Relaxed surfaces of Ni (Fm-3m)

Miller indices refer to the conventional cell with roughly a = 3.5 Å. A slab's termination, or an adsorbate's site, needn't be the most stable one. Unless it was free, the lattice is the bulk crystal's, which may come from another functional.

A (111) slab with CO2H added as an adsorbate (CHNi35O2, net moment 26.9 μB), relaxed in r2SCAN with the first 21 atoms held:
39
Lattice="-1.2298 6.3901 0 -6.1488 2.13 0 0 0 22.0128" pbc="T T F"
Ni 0 0 5.764
Ni -3.689 2.13 5.764
Ni -1.23 2.13 5.764
Ni -4.919 4.26 5.764
Ni -2.46 4.26 5.764
Ni -6.149 6.39 5.764
Ni -3.689 6.39 5.764
Ni -2.46 1.42 7.747
Ni -6.149 3.55 7.747
Ni -3.689 3.55 7.747
Ni -1.23 3.55 7.747
Ni -4.919 5.68 7.747
Ni -2.46 5.68 7.747
Ni -6.149 7.81 7.747
Ni -1.23 0.71 9.756
Ni -4.919 2.84 9.756
Ni -2.46 2.84 9.756
Ni -6.149 4.97 9.756
Ni -3.689 4.97 9.756
Ni -1.23 4.97 9.756
Ni -4.919 7.1 9.756
Ni -6.141 2.135 11.766
Ni -3.695 2.119 11.775
Ni -1.213 2.125 11.768
Ni -4.932 4.255 11.759
Ni -2.463 4.259 11.767
Ni -6.148 6.409 11.781
Ni -3.688 6.389 11.759
Ni -2.445 1.414 13.734
Ni -1.241 3.54 13.722
Ni -3.669 3.57 13.729
Ni -4.912 5.683 13.736
Ni -2.477 5.67 13.73
Ni -6.148 3.563 13.846
Ni -6.135 7.788 13.846
C -5.739 3.036 15.577
O -5.132 1.956 15.758
H -6.502 4.526 16.417
O -6.04 3.719 16.681

A (111) slab with CO2H added as an adsorbate (CHNi35O2, net moment 27.3 μB), relaxed in r2SCAN with the first 21 atoms held:
39
Lattice="-1.2298 6.3901 0 -6.1488 2.13 0 0 0 22.0128" pbc="T T F"
Ni 0 0 5.764
Ni -3.689 2.13 5.764
Ni -1.23 2.13 5.764
Ni -4.919 4.26 5.764
Ni -2.46 4.26 5.764
Ni -6.149 6.39 5.764
Ni -3.689 6.39 5.764
Ni -2.46 1.42 7.747
Ni -6.149 3.55 7.747
Ni -3.689 3.55 7.747
Ni -1.23 3.55 7.747
Ni -4.919 5.68 7.747
Ni -2.46 5.68 7.747
Ni -6.149 7.81 7.747
Ni -1.23 0.71 9.756
Ni -4.919 2.84 9.756
Ni -2.46 2.84 9.756
Ni -6.149 4.97 9.756
Ni -3.689 4.97 9.756
Ni -1.23 4.97 9.756
Ni -4.919 7.1 9.756
Ni -6.145 2.148 11.771
Ni -3.671 2.12 11.777
Ni -1.229 2.116 11.783
Ni -4.933 4.249 11.785
Ni -2.46 4.263 11.76
Ni -6.15 6.39 11.754
Ni -3.693 6.405 11.77
Ni -3.678 3.559 13.724
Ni -1.228 3.575 13.715
Ni -4.921 5.683 13.727
Ni -2.462 5.658 13.716
Ni -6.155 7.801 13.723
Ni -2.469 1.418 13.862
Ni -6.138 3.55 13.863
O -2.357 1.417 15.815
O -6.252 3.55 15.816
C -1.231 1.417 16.376
H -1.231 1.414 17.474
